Relaxed structures from a DFT study of the Si vacancy on Ni/Si-terminated δ-Ni2Si(001)

They can include metastable forms and reference structures, such as a clean host or a free molecule. Learned potentials proposed many of the starting structures, and made any amorphous part.

A slab (Ni60Si35), relaxed in r2SCAN with the first 42 atoms held:
95
Lattice="11.0927 0 0 0 9.8632 0 0 0 24" pbc="T T F"
Si 2.773 3.897 6.5
Si 6.471 3.897 6.5
Si 10.168 3.897 6.5
Si 2.773 8.828 6.5
Si 6.471 8.828 6.5
Si 10.168 8.828 6.5
Ni 2.773 1.624 6.881
Ni 6.471 1.624 6.881
Ni 10.168 1.624 6.881
Ni 2.773 6.555 6.881
Ni 6.471 6.555 6.881
Ni 10.168 6.555 6.881
Ni 0.924 3.308 7.722
Ni 4.622 3.308 7.722
Ni 8.319 3.308 7.722
Ni 0.924 8.239 7.722
Ni 4.622 8.239 7.722
Ni 8.319 8.239 7.722
Si 0.924 1.035 8.103
Si 4.622 1.035 8.103
Si 8.319 1.035 8.103
Si 0.924 5.966 8.103
Si 4.622 5.966 8.103
Si 8.319 5.966 8.103
Ni 2.773 4.722 8.745
Ni 6.471 4.722 8.745
Ni 10.168 4.722 8.745
Ni 2.773 9.654 8.745
Ni 6.471 9.654 8.745
Ni 10.168 9.654 8.745
Ni 2.773 2.256 9.362
Ni 6.471 2.256 9.362
Ni 10.168 2.256 9.362
Ni 2.773 7.188 9.362
Ni 6.471 7.188 9.362
Ni 10.168 7.188 9.362
Si 0.924 3.501 10.004
Si 4.622 3.501 10.004
Si 8.319 3.501 10.004
Si 0.924 8.432 10.004
Si 4.622 8.432 10.004
Si 8.319 8.432 10.004
Ni 0.924 0.857 10.4
Ni 4.614 0.859 10.384
Ni 8.327 0.859 10.384
Ni 0.924 5.787 10.357
Ni 4.622 5.79 10.374
Ni 8.32 5.79 10.374
Ni 2.773 4.089 11.238
Ni 6.471 4.101 11.242
Ni 10.168 4.089 11.238
Ni 6.471 9.022 11.248
Ni 2.78 9.026 11.261
Ni 10.162 9.026 11.262
Si 2.763 1.445 11.647
Si 6.471 1.441 11.621
Si 10.179 1.445 11.648
Si 2.776 6.382 11.602
Si 6.471 6.377 11.617
Si 10.166 6.382 11.602
Ni 4.627 2.69 12.243
Ni 8.315 2.69 12.243
Ni 0.924 7.643 12.218
Ni 4.63 7.627 12.25
Ni 8.312 7.627 12.25
Ni 0.924 2.714 12.285
Ni 4.62 0.236 12.825
Ni 8.322 0.236 12.825
Ni 0.925 5.205 12.765
Ni 4.625 5.172 12.821
Ni 8.317 5.172 12.821
Ni 0.924 0.243 12.868
Si 2.776 3.982 13.554
Si 6.471 3.981 13.569
Si 10.166 3.982 13.554
Si 6.471 8.946 13.584
Si 2.733 8.986 13.63
Si 10.208 8.987 13.63
Ni 2.693 1.712 13.917
Ni 6.471 1.693 13.925
Ni 10.249 1.712 13.918
Ni 2.8 6.644 13.883
Ni 10.142 6.645 13.883
Ni 6.471 6.658 13.917
Ni 0.924 8.087 14.639
Ni 4.61 3.359 14.68
Ni 8.333 3.358 14.68
Ni 0.925 3.546 14.688
Ni 4.609 8.293 14.676
Ni 8.333 8.293 14.676
Si 4.557 0.982 14.985
Si 8.385 0.98 14.986
Si 0.924 5.831 14.975
Si 4.628 5.85 15.008
Si 8.314 5.85 15.007

A slab (Ni60Si35), relaxed in r2SCAN with the first 42 atoms held:
95
Lattice="11.0927 0 0 0 9.8632 0 0 0 24" pbc="T T F"
Si 2.773 3.897 6.5
Si 6.471 3.897 6.5
Si 10.168 3.897 6.5
Si 2.773 8.828 6.5
Si 6.471 8.828 6.5
Si 10.168 8.828 6.5
Ni 2.773 1.624 6.881
Ni 6.471 1.624 6.881
Ni 10.168 1.624 6.881
Ni 2.773 6.555 6.881
Ni 6.471 6.555 6.881
Ni 10.168 6.555 6.881
Ni 0.924 3.308 7.722
Ni 4.622 3.308 7.722
Ni 8.319 3.308 7.722
Ni 0.924 8.239 7.722
Ni 4.622 8.239 7.722
Ni 8.319 8.239 7.722
Si 0.924 1.035 8.103
Si 4.622 1.035 8.103
Si 8.319 1.035 8.103
Si 0.924 5.966 8.103
Si 4.622 5.966 8.103
Si 8.319 5.966 8.103
Ni 2.773 4.722 8.745
Ni 6.471 4.722 8.745
Ni 10.168 4.722 8.745
Ni 2.773 9.654 8.745
Ni 6.471 9.654 8.745
Ni 10.168 9.654 8.745
Ni 2.773 2.256 9.362
Ni 6.471 2.256 9.362
Ni 10.168 2.256 9.362
Ni 2.773 7.188 9.362
Ni 6.471 7.188 9.362
Ni 10.168 7.188 9.362
Si 0.924 3.501 10.004
Si 4.622 3.501 10.004
Si 8.319 3.501 10.004
Si 0.924 8.432 10.004
Si 4.622 8.432 10.004
Si 8.319 8.432 10.004
Ni 0.925 0.843 10.361
Ni 4.622 0.843 10.361
Ni 8.32 0.883 10.375
Ni 0.924 5.798 10.41
Ni 4.622 5.797 10.41
Ni 8.319 5.786 10.395
Ni 6.478 9.05 11.187
Ni 10.162 9.05 11.187
Ni 6.475 4.076 11.254
Ni 10.165 4.076 11.255
Ni 2.773 4.2 11.254
Ni 2.773 8.923 11.296
Si 2.773 1.315 11.609
Si 6.452 1.459 11.64
Si 10.187 1.459 11.64
Si 6.473 6.34 11.664
Si 10.167 6.34 11.664
Si 2.773 6.465 11.704
Ni 0.967 2.701 12.188
Ni 4.579 2.701 12.188
Ni 8.32 7.622 12.222
Ni 8.32 2.694 12.267
Ni 0.868 7.642 12.278
Ni 4.678 7.642 12.277
Ni 0.888 0.227 12.792
Ni 4.658 0.228 12.792
Ni 8.32 0.277 12.806
Ni 0.943 5.175 12.929
Ni 4.603 5.175 12.929
Ni 8.319 5.172 12.877
Si 6.563 8.855 13.422
Si 10.075 8.854 13.422
Si 2.773 3.957 13.558
Si 6.451 3.958 13.59
Si 10.188 3.958 13.59
Ni 2.773 1.689 13.821
Ni 6.464 1.647 13.962
Ni 10.175 1.647 13.962
Ni 6.398 6.617 13.992
Ni 10.241 6.617 13.992
Ni 2.773 8.812 13.955
Si 1.532 6.837 14.355
Si 4.015 6.838 14.355
Ni 0.942 3.176 14.617
Ni 4.604 3.176 14.617
Ni 8.319 3.318 14.693
Ni 8.319 8.303 14.712
Si 1.054 0.94 14.975
Si 4.493 0.94 14.975
Si 8.319 0.91 15.029
Si 8.319 5.94 15.024
Ni 0.456 8.668 14.976
Ni 5.091 8.668 14.977

A slab (Ni60Si35), relaxed in r2SCAN with the first 42 atoms held:
95
Lattice="11.0927 0 0 0 9.8632 0 0 0 24" pbc="T T F"
Si 2.773 3.897 6.5
Si 6.471 3.897 6.5
Si 10.168 3.897 6.5
Si 2.773 8.828 6.5
Si 6.471 8.828 6.5
Si 10.168 8.828 6.5
Ni 2.773 1.624 6.881
Ni 6.471 1.624 6.881
Ni 10.168 1.624 6.881
Ni 2.773 6.555 6.881
Ni 6.471 6.555 6.881
Ni 10.168 6.555 6.881
Ni 0.924 3.308 7.722
Ni 4.622 3.308 7.722
Ni 8.319 3.308 7.722
Ni 0.924 8.239 7.722
Ni 4.622 8.239 7.722
Ni 8.319 8.239 7.722
Si 0.924 1.035 8.103
Si 4.622 1.035 8.103
Si 8.319 1.035 8.103
Si 0.924 5.966 8.103
Si 4.622 5.966 8.103
Si 8.319 5.966 8.103
Ni 2.773 4.722 8.745
Ni 6.471 4.722 8.745
Ni 10.168 4.722 8.745
Ni 2.773 9.654 8.745
Ni 6.471 9.654 8.745
Ni 10.168 9.654 8.745
Ni 2.773 2.256 9.362
Ni 6.471 2.256 9.362
Ni 10.168 2.256 9.362
Ni 2.773 7.188 9.362
Ni 6.471 7.188 9.362
Ni 10.168 7.188 9.362
Si 0.924 3.501 10.004
Si 4.622 3.501 10.004
Si 8.319 3.501 10.004
Si 0.924 8.432 10.004
Si 4.622 8.432 10.004
Si 8.319 8.432 10.004
Ni 4.614 0.848 10.377
Ni 0.926 0.858 10.371
Ni 8.325 0.873 10.384
Ni 0.926 5.783 10.373
Ni 4.625 5.797 10.391
Ni 8.313 5.787 10.38
Ni 10.165 4.08 11.246
Ni 6.472 9.069 11.175
Ni 2.761 4.114 11.269
Ni 6.474 4.076 11.253
Ni 2.776 8.969 11.277
Ni 10.175 9.034 11.251
Si 2.772 1.373 11.637
Si 6.459 1.467 11.627
Si 2.77 6.419 11.617
Si 10.17 6.369 11.613
Si 10.177 1.442 11.651
Si 6.468 6.34 11.663
Ni 4.599 2.698 12.229
Ni 8.322 7.628 12.211
Ni 0.914 2.7 12.261
Ni 8.326 2.699 12.274
Ni 0.892 7.628 12.254
Ni 4.664 7.647 12.271
Ni 0.933 0.236 12.774
Ni 4.621 0.234 12.837
Ni 8.329 0.249 12.826
Ni 0.881 5.189 12.82
Ni 4.599 5.176 12.819
Ni 8.325 5.183 12.824
Si 6.522 8.746 13.355
Si 10.152 3.967 13.568
Si 6.434 4.081 13.613
Si 2.76 4.153 13.642
Si 10.186 8.95 13.618
Ni 2.818 6.752 13.844
Ni 2.726 1.809 13.87
Ni 6.468 1.784 13.907
Ni 10.178 6.675 13.918
Ni 10.109 1.672 14.001
Ni 6.342 6.584 13.978
Si 4.319 8.305 14.509
Ni 4.586 3.328 14.633
Ni 1.033 8.375 14.606
Ni 0.901 3.381 14.682
Ni 8.301 3.4 14.7
Ni 8.28 8.245 14.685
Si 0.961 0.899 14.923
Si 4.53 1.116 14.97
Si 8.296 5.898 14.991
Si 1.007 5.965 14.966
Si 8.199 0.871 15.054
Ni 6.134 9.516 15.361

A slab (Ni60Si35), relaxed in r2SCAN with the first 42 atoms held:
95
Lattice="11.0927 0 0 0 9.8632 0 0 0 24" pbc="T T F"
Si 2.773 3.897 6.5
Si 6.471 3.897 6.5
Si 10.168 3.897 6.5
Si 2.773 8.828 6.5
Si 6.471 8.828 6.5
Si 10.168 8.828 6.5
Ni 2.773 1.624 6.881
Ni 6.471 1.624 6.881
Ni 10.168 1.624 6.881
Ni 2.773 6.555 6.881
Ni 6.471 6.555 6.881
Ni 10.168 6.555 6.881
Ni 0.924 3.308 7.722
Ni 4.622 3.308 7.722
Ni 8.319 3.308 7.722
Ni 0.924 8.239 7.722
Ni 4.622 8.239 7.722
Ni 8.319 8.239 7.722
Si 0.924 1.035 8.103
Si 4.622 1.035 8.103
Si 8.319 1.035 8.103
Si 0.924 5.966 8.103
Si 4.622 5.966 8.103
Si 8.319 5.966 8.103
Ni 2.773 4.722 8.745
Ni 6.471 4.722 8.745
Ni 10.168 4.722 8.745
Ni 2.773 9.654 8.745
Ni 6.471 9.654 8.745
Ni 10.168 9.654 8.745
Ni 2.773 2.256 9.362
Ni 6.471 2.256 9.362
Ni 10.168 2.256 9.362
Ni 2.773 7.188 9.362
Ni 6.471 7.188 9.362
Ni 10.168 7.188 9.362
Si 0.924 3.501 10.004
Si 4.622 3.501 10.004
Si 8.319 3.501 10.004
Si 0.924 8.432 10.004
Si 4.622 8.432 10.004
Si 8.319 8.432 10.004
Ni 4.616 0.84 10.368
Ni 0.929 0.852 10.362
Ni 8.322 0.896 10.373
Ni 0.931 5.785 10.412
Ni 4.611 5.815 10.411
Ni 8.307 5.781 10.387
Ni 6.473 9.075 11.174
Ni 10.153 9.08 11.168
Ni 10.177 4.048 11.261
Ni 6.476 4.055 11.261
Ni 2.777 4.191 11.256
Ni 2.77 8.915 11.303
Si 2.779 1.305 11.629
Si 6.452 1.475 11.62
Si 10.162 6.308 11.648
Si 10.184 1.479 11.659
Si 6.454 6.315 11.682
Si 2.768 6.458 11.74
Ni 0.996 2.698 12.213
Ni 4.572 2.687 12.206
Ni 0.831 7.637 12.23
Ni 8.315 7.619 12.182
Ni 8.331 2.698 12.286
Ni 4.663 7.624 12.324
Ni 0.853 0.246 12.768
Ni 4.66 0.197 12.829
Ni 8.305 0.276 12.796
Ni 8.342 5.167 12.844
Ni 4.593 5.157 12.851
Ni 0.984 5.19 12.972
Si 6.586 8.765 13.363
Si 10.062 8.848 13.391
Si 2.792 3.942 13.578
Si 10.209 3.929 13.593
Si 6.437 4.072 13.643
Ni 2.817 1.648 13.863
Ni 6.482 1.75 13.904
Ni 2.606 8.794 13.946
Ni 10.131 1.583 14.031
Ni 6.365 6.598 14.008
Ni 10.213 6.61 13.958
Si 1.438 6.909 14.355
Ni 0.946 3.134 14.628
Ni 4.615 3.225 14.634
Si 4.584 8.116 14.635
Ni 8.331 3.357 14.699
Ni 8.346 8.203 14.715
Si 1.071 0.902 14.962
Si 4.591 0.981 15.008
Si 8.321 5.862 15.02
Ni 0.328 8.691 15.038
Si 8.231 0.873 15.062
Ni 6.281 9.492 15.425

A slab (Ni60Si35), relaxed in r2SCAN with the first 42 atoms held:
95
Lattice="11.0927 0 0 0 9.8632 0 0 0 24" pbc="T T F"
Si 2.773 3.897 6.5
Si 6.471 3.897 6.5
Si 10.168 3.897 6.5
Si 2.773 8.828 6.5
Si 6.471 8.828 6.5
Si 10.168 8.828 6.5
Ni 2.773 1.624 6.881
Ni 6.471 1.624 6.881
Ni 10.168 1.624 6.881
Ni 2.773 6.555 6.881
Ni 6.471 6.555 6.881
Ni 10.168 6.555 6.881
Ni 0.924 3.308 7.722
Ni 4.622 3.308 7.722
Ni 8.319 3.308 7.722
Ni 0.924 8.239 7.722
Ni 4.622 8.239 7.722
Ni 8.319 8.239 7.722
Si 0.924 1.035 8.103
Si 4.622 1.035 8.103
Si 8.319 1.035 8.103
Si 0.924 5.966 8.103
Si 4.622 5.966 8.103
Si 8.319 5.966 8.103
Ni 2.773 4.722 8.745
Ni 6.471 4.722 8.745
Ni 10.168 4.722 8.745
Ni 2.773 9.654 8.745
Ni 6.471 9.654 8.745
Ni 10.168 9.654 8.745
Ni 2.773 2.256 9.362
Ni 6.471 2.256 9.362
Ni 10.168 2.256 9.362
Ni 2.773 7.188 9.362
Ni 6.471 7.188 9.362
Ni 10.168 7.188 9.362
Si 0.924 3.501 10.004
Si 4.622 3.501 10.004
Si 8.319 3.501 10.004
Si 0.924 8.432 10.004
Si 4.622 8.432 10.004
Si 8.319 8.432 10.004
Ni 0.932 0.862 10.381
Ni 4.62 0.851 10.397
Ni 8.319 0.86 10.389
Ni 0.932 5.79 10.374
Ni 4.626 5.804 10.383
Ni 8.305 5.795 10.376
Ni 2.763 4.094 11.244
Ni 6.476 4.094 11.244
Ni 10.175 4.085 11.238
Ni 2.781 9.025 11.235
Ni 6.459 9.047 11.226
Ni 10.169 9.037 11.251
Si 2.781 1.44 11.643
Si 10.168 1.44 11.634
Si 6.471 1.466 11.626
Si 2.783 6.387 11.615
Si 6.452 6.381 11.643
Si 10.17 6.379 11.596
Ni 4.609 2.714 12.241
Ni 0.923 7.632 12.23
Ni 8.316 7.636 12.219
Ni 0.926 2.692 12.267
Ni 8.345 2.707 12.256
Ni 4.612 7.686 12.348
Ni 0.942 0.242 12.821
Ni 0.889 5.18 12.807
Ni 4.588 5.204 12.8
Ni 8.371 5.181 12.794
Ni 8.27 0.247 12.867
Ni 4.662 0.268 12.938
Si 6.419 8.672 13.47
Si 10.186 4.001 13.57
Si 2.769 4.082 13.587
Si 6.448 4.129 13.592
Si 2.842 8.893 13.566
Si 10.149 8.974 13.604
Ni 2.763 1.731 13.945
Ni 10.167 1.708 13.949
Ni 6.504 1.9 13.879
Ni 6.428 6.485 13.912
Ni 2.796 6.624 13.856
Ni 10.181 6.689 13.882
Ni 4.596 3.393 14.641
Ni 0.933 3.372 14.689
Ni 8.342 3.448 14.692
Ni 8.273 8.201 14.682
Ni 0.965 8.309 14.654
Si 0.928 0.893 15.016
Si 8.308 1.055 15.039
Si 4.66 1.218 15.04
Si 0.958 5.924 14.976
Si 8.342 5.88 14.993
Ni 6.43 9.777 15.359

A slab (Ni60Si35), relaxed in r2SCAN with the first 42 atoms held:
95
Lattice="11.0927 0 0 0 9.8632 0 0 0 24" pbc="T T F"
Si 2.773 3.897 6.5
Si 6.471 3.897 6.5
Si 10.168 3.897 6.5
Si 2.773 8.828 6.5
Si 6.471 8.828 6.5
Si 10.168 8.828 6.5
Ni 2.773 1.624 6.881
Ni 6.471 1.624 6.881
Ni 10.168 1.624 6.881
Ni 2.773 6.555 6.881
Ni 6.471 6.555 6.881
Ni 10.168 6.555 6.881
Ni 0.924 3.308 7.722
Ni 4.622 3.308 7.722
Ni 8.319 3.308 7.722
Ni 0.924 8.239 7.722
Ni 4.622 8.239 7.722
Ni 8.319 8.239 7.722
Si 0.924 1.035 8.103
Si 4.622 1.035 8.103
Si 8.319 1.035 8.103
Si 0.924 5.966 8.103
Si 4.622 5.966 8.103
Si 8.319 5.966 8.103
Ni 2.773 4.722 8.745
Ni 6.471 4.722 8.745
Ni 10.168 4.722 8.745
Ni 2.773 9.654 8.745
Ni 6.471 9.654 8.745
Ni 10.168 9.654 8.745
Ni 2.773 2.256 9.362
Ni 6.471 2.256 9.362
Ni 10.168 2.256 9.362
Ni 2.773 7.188 9.362
Ni 6.471 7.188 9.362
Ni 10.168 7.188 9.362
Si 0.924 3.501 10.004
Si 4.622 3.501 10.004
Si 8.319 3.501 10.004
Si 0.924 8.432 10.004
Si 4.622 8.432 10.004
Si 8.319 8.432 10.004
Ni 0.924 0.856 10.372
Ni 4.623 0.856 10.372
Ni 8.32 0.856 10.379
Ni 0.927 5.785 10.367
Ni 4.62 5.785 10.366
Ni 8.32 5.791 10.384
Ni 6.477 4.093 11.249
Ni 10.162 4.094 11.249
Ni 6.473 9.02 11.245
Ni 10.166 9.02 11.245
Ni 2.773 4.035 11.272
Ni 2.773 9.062 11.256
Si 6.474 1.442 11.619
Si 10.166 1.442 11.619
Si 2.773 1.51 11.602
Si 2.773 6.305 11.63
Si 6.459 6.37 11.629
Si 10.181 6.371 11.629
Ni 0.937 7.631 12.237
Ni 4.61 7.631 12.236
Ni 0.888 2.704 12.256
Ni 4.659 2.704 12.256
Ni 8.32 2.694 12.258
Ni 8.32 7.623 12.252
Ni 0.91 0.247 12.802
Ni 4.637 0.247 12.803
Ni 8.32 0.245 12.832
Ni 0.951 5.162 12.774
Ni 4.596 5.162 12.773
Ni 8.32 5.178 12.839
Si 6.44 4.014 13.587
Si 10.199 4.014 13.587
Si 6.468 8.938 13.572
Si 10.171 8.939 13.572
Si 2.773 8.995 13.589
Ni 2.773 1.842 13.827
Ni 6.443 1.727 13.922
Ni 10.197 1.727 13.922
Ni 2.773 6.703 13.88
Ni 6.462 6.654 13.928
Ni 10.178 6.654 13.928
Ni 0.999 3.435 14.617
Ni 4.547 3.436 14.617
Ni 8.32 3.375 14.668
Ni 0.933 8.312 14.674
Ni 4.614 8.311 14.673
Ni 8.32 8.305 14.683
Si 0.974 5.834 14.921
Si 4.572 5.834 14.921
Si 1.019 0.98 14.974
Si 4.527 0.981 14.973
Si 8.32 0.978 14.999
Si 8.32 5.872 15.016

A slab (Ni60Si35), relaxed in r2SCAN with the first 42 atoms held:
95
Lattice="11.0927 0 0 0 9.8632 0 0 0 24" pbc="T T F"
Si 2.773 3.897 6.5
Si 6.471 3.897 6.5
Si 10.168 3.897 6.5
Si 2.773 8.828 6.5
Si 6.471 8.828 6.5
Si 10.168 8.828 6.5
Ni 2.773 1.624 6.881
Ni 6.471 1.624 6.881
Ni 10.168 1.624 6.881
Ni 2.773 6.555 6.881
Ni 6.471 6.555 6.881
Ni 10.168 6.555 6.881
Ni 0.924 3.308 7.722
Ni 4.622 3.308 7.722
Ni 8.319 3.308 7.722
Ni 0.924 8.239 7.722
Ni 4.622 8.239 7.722
Ni 8.319 8.239 7.722
Si 0.924 1.035 8.103
Si 4.622 1.035 8.103
Si 8.319 1.035 8.103
Si 0.924 5.966 8.103
Si 4.622 5.966 8.103
Si 8.319 5.966 8.103
Ni 2.773 4.722 8.745
Ni 6.471 4.722 8.745
Ni 10.168 4.722 8.745
Ni 2.773 9.654 8.745
Ni 6.471 9.654 8.745
Ni 10.168 9.654 8.745
Ni 2.773 2.256 9.362
Ni 6.471 2.256 9.362
Ni 10.168 2.256 9.362
Ni 2.773 7.188 9.362
Ni 6.471 7.188 9.362
Ni 10.168 7.188 9.362
Si 0.924 3.501 10.004
Si 4.622 3.501 10.004
Si 8.319 3.501 10.004
Si 0.924 8.432 10.004
Si 4.622 8.432 10.004
Si 8.319 8.432 10.004
Ni 0.922 0.846 10.358
Ni 4.623 0.852 10.355
Ni 8.324 0.857 10.383
Ni 0.934 5.795 10.373
Ni 4.613 5.8 10.37
Ni 8.311 5.793 10.379
Ni 6.479 4.091 11.239
Ni 10.155 4.094 11.224
Ni 6.478 9.009 11.224
Ni 10.158 9.003 11.243
Ni 2.767 4.125 11.268
Ni 2.796 8.962 11.327
Si 2.77 1.381 11.603
Si 6.472 1.445 11.627
Si 10.177 1.407 11.649
Si 2.783 6.437 11.633
Si 6.451 6.389 11.62
Si 10.164 6.376 11.608
Ni 0.896 2.701 12.216
Ni 4.61 2.702 12.227
Ni 8.334 2.668 12.247
Ni 0.896 7.625 12.264
Ni 8.312 7.604 12.253
Ni 4.655 7.672 12.373
Ni 0.925 0.209 12.747
Ni 4.706 0.259 12.743
Ni 8.299 0.221 12.837
Ni 8.33 5.144 12.823
Ni 0.856 5.169 12.784
Ni 4.651 5.177 12.771
Si 10.157 3.922 13.535
Si 6.483 3.96 13.561
Si 2.75 4.18 13.629
Si 6.396 8.855 13.555
Si 10.163 8.918 13.58
Ni 2.684 1.904 13.809
Ni 6.435 6.598 13.927
Ni 10.144 6.622 13.914
Ni 2.769 6.726 13.887
Ni 10.25 1.633 13.974
Ni 6.46 1.676 13.964
Ni 2.93 9.278 14.099
Ni 4.601 3.385 14.642
Ni 8.336 3.311 14.679
Ni 0.901 3.422 14.685
Ni 0.882 8.197 14.678
Ni 8.27 8.283 14.666
Si 4.452 1.053 14.832
Si 1.096 0.724 14.928
Si 8.347 0.919 15.014
Si 0.97 5.835 14.987
Si 4.543 5.776 14.964
Si 8.285 5.863 15.001

A slab (Ni60Si35), relaxed in r2SCAN with the first 42 atoms held:
95
Lattice="11.0927 0 0 0 9.8632 0 0 0 24" pbc="T T F"
Si 2.773 3.897 6.5
Si 6.471 3.897 6.5
Si 10.168 3.897 6.5
Si 2.773 8.828 6.5
Si 6.471 8.828 6.5
Si 10.168 8.828 6.5
Ni 2.773 1.624 6.881
Ni 6.471 1.624 6.881
Ni 10.168 1.624 6.881
Ni 2.773 6.555 6.881
Ni 6.471 6.555 6.881
Ni 10.168 6.555 6.881
Ni 0.924 3.308 7.722
Ni 4.622 3.308 7.722
Ni 8.319 3.308 7.722
Ni 0.924 8.239 7.722
Ni 4.622 8.239 7.722
Ni 8.319 8.239 7.722
Si 0.924 1.035 8.103
Si 4.622 1.035 8.103
Si 8.319 1.035 8.103
Si 0.924 5.966 8.103
Si 4.622 5.966 8.103
Si 8.319 5.966 8.103
Ni 2.773 4.722 8.745
Ni 6.471 4.722 8.745
Ni 10.168 4.722 8.745
Ni 2.773 9.654 8.745
Ni 6.471 9.654 8.745
Ni 10.168 9.654 8.745
Ni 2.773 2.256 9.362
Ni 6.471 2.256 9.362
Ni 10.168 2.256 9.362
Ni 2.773 7.188 9.362
Ni 6.471 7.188 9.362
Ni 10.168 7.188 9.362
Si 0.924 3.501 10.004
Si 4.622 3.501 10.004
Si 8.319 3.501 10.004
Si 0.924 8.432 10.004
Si 4.622 8.432 10.004
Si 8.319 8.432 10.004
Ni 0.926 0.844 10.352
Ni 4.626 0.849 10.361
Ni 8.316 0.868 10.381
Ni 0.932 5.801 10.401
Ni 4.611 5.799 10.374
Ni 8.315 5.794 10.387
Ni 6.482 4.087 11.241
Ni 10.16 4.088 11.242
Ni 6.463 9.011 11.229
Ni 10.16 9.046 11.172
Ni 2.777 4.121 11.278
Ni 2.793 8.955 11.328
Si 2.775 1.379 11.588
Si 6.471 1.448 11.64
Si 10.174 1.445 11.623
Si 2.779 6.427 11.646
Si 6.446 6.392 11.621
Si 10.172 6.348 11.65
Ni 0.922 2.702 12.205
Ni 4.638 2.705 12.238
Ni 8.321 7.612 12.224
Ni 8.324 2.682 12.268
Ni 0.877 7.639 12.303
Ni 4.646 7.665 12.395
Ni 0.896 0.223 12.747
Ni 8.255 0.233 12.823
Ni 4.699 0.268 12.765
Ni 0.889 5.167 12.848
Ni 4.66 5.172 12.778
Ni 8.347 5.158 12.83
Si 10.08 8.822 13.375
Si 6.498 3.952 13.561
Si 10.199 3.99 13.598
Si 6.394 8.851 13.574
Si 2.742 4.196 13.675
Ni 2.778 1.885 13.782
Ni 10.185 1.675 13.913
Ni 6.457 6.593 13.924
Ni 2.719 6.695 13.893
Ni 6.501 1.647 14.018
Ni 10.244 6.639 13.974
Ni 2.884 9.254 14.122
Ni 0.931 3.217 14.639
Si 1.027 8.072 14.645
Ni 8.343 3.334 14.693
Ni 4.63 3.388 14.651
Ni 8.282 8.247 14.687
Si 1.092 0.917 14.913
Si 4.493 1.033 14.876
Si 4.537 5.831 14.944
Si 8.325 5.879 15.003
Si 8.407 0.862 15.066
Ni 10.42 9.494 15.425

A slab (Ni80Si48), relaxed in r2SCAN with the first 56 atoms held:
128
Lattice="7.3951 -9.8632 0 7.3951 9.8632 0 0 0 24" pbc="T T F"
Si 6.471 -5.966 6.5
Si 10.168 -5.966 6.5
Si 2.773 -1.035 6.5
Si 6.471 -1.035 6.5
Si 10.168 -1.035 6.5
Si 13.866 -1.035 6.5
Si 6.471 3.897 6.5
Si 10.168 3.897 6.5
Ni 6.471 -8.239 6.881
Ni 2.773 -3.308 6.881
Ni 6.471 -3.308 6.881
Ni 10.168 -3.308 6.881
Ni 2.773 1.624 6.881
Ni 6.471 1.624 6.881
Ni 10.168 1.624 6.881
Ni 6.471 6.555 6.881
Ni 8.319 -6.555 7.722
Ni 4.622 -1.624 7.722
Ni 8.319 -1.624 7.722
Ni 12.017 -1.624 7.722
Ni 4.622 3.308 7.722
Ni 8.319 3.308 7.722
Ni 12.017 3.308 7.722
Ni 8.319 8.239 7.722
Si 4.622 -3.897 8.103
Si 8.32 -3.897 8.103
Si 0.924 1.035 8.103
Si 4.622 1.035 8.103
Si 8.32 1.035 8.103
Si 12.017 1.035 8.103
Si 4.622 5.966 8.103
Si 8.32 5.966 8.103
Ni 6.471 -5.141 8.745
Ni 10.168 -5.141 8.745
Ni 2.773 -0.209 8.745
Ni 6.471 -0.209 8.745
Ni 10.168 -0.209 8.745
Ni 13.866 -0.209 8.745
Ni 6.471 4.722 8.745
Ni 10.168 4.722 8.745
Ni 6.471 -7.607 9.362
Ni 2.773 -2.675 9.362
Ni 6.471 -2.675 9.362
Ni 10.168 -2.675 9.362
Ni 2.773 2.256 9.362
Ni 6.471 2.256 9.362
Ni 10.168 2.256 9.362
Ni 6.471 7.188 9.362
Si 8.32 -6.363 10.004
Si 4.622 -1.431 10.004
Si 8.32 -1.431 10.004
Si 12.017 -1.431 10.004
Si 4.622 3.501 10.004
Si 8.32 3.501 10.004
Si 12.017 3.501 10.004
Si 8.319 8.432 10.004
Ni 4.622 -4.071 10.382
Ni 8.32 -4.071 10.382
Ni 0.924 0.86 10.382
Ni 4.622 0.86 10.382
Ni 8.32 0.86 10.382
Ni 12.017 0.86 10.382
Ni 4.622 5.792 10.382
Ni 8.32 5.792 10.382
Ni 6.471 -5.768 11.247
Ni 10.168 -5.768 11.247
Ni 2.773 -0.836 11.247
Ni 6.471 -0.836 11.247
Ni 10.168 -0.836 11.247
Ni 13.866 -0.836 11.247
Ni 6.471 4.095 11.247
Ni 10.168 4.095 11.247
Si 6.471 -8.411 11.622
Si 2.773 -3.479 11.622
Si 6.471 -3.479 11.622
Si 10.168 -3.479 11.622
Si 2.773 1.453 11.622
Si 6.471 1.453 11.622
Si 10.168 1.453 11.622
Si 6.471 6.384 11.622
Ni 8.319 -7.159 12.256
Ni 4.622 -2.228 12.256
Ni 8.32 -2.228 12.256
Ni 12.017 -2.228 12.256
Ni 4.622 2.704 12.256
Ni 8.32 2.704 12.256
Ni 12.017 2.704 12.256
Ni 8.32 7.636 12.256
Ni 4.622 -4.677 12.834
Ni 8.32 -4.677 12.834
Ni 0.924 0.255 12.834
Ni 4.622 0.255 12.834
Ni 8.319 0.255 12.834
Ni 12.017 0.255 12.834
Ni 4.622 5.186 12.834
Ni 8.32 5.186 12.834
Si 6.471 -5.85 13.576
Si 10.168 -5.85 13.576
Si 2.773 -0.918 13.576
Si 6.471 -0.918 13.576
Si 10.168 -0.918 13.576
Si 13.866 -0.918 13.576
Si 6.471 4.014 13.576
Si 10.168 4.014 13.576
Ni 6.471 -8.137 13.924
Ni 2.773 -3.206 13.924
Ni 6.471 -3.206 13.924
Ni 10.168 -3.206 13.924
Ni 2.773 1.726 13.924
Ni 6.471 1.726 13.924
Ni 10.168 1.726 13.924
Ni 6.471 6.657 13.924
Ni 8.32 -6.491 14.689
Ni 4.622 -1.56 14.689
Ni 8.319 -1.56 14.689
Ni 12.017 -1.56 14.689
Ni 4.622 3.372 14.689
Ni 8.319 3.372 14.689
Ni 12.017 3.372 14.689
Ni 8.32 8.303 14.689
Si 4.622 -3.996 15.023
Si 8.32 -3.996 15.023
Si 0.924 0.935 15.023
Si 4.622 0.935 15.023
Si 8.319 0.935 15.023
Si 12.017 0.935 15.023
Si 4.622 5.867 15.023
Si 8.32 5.867 15.023
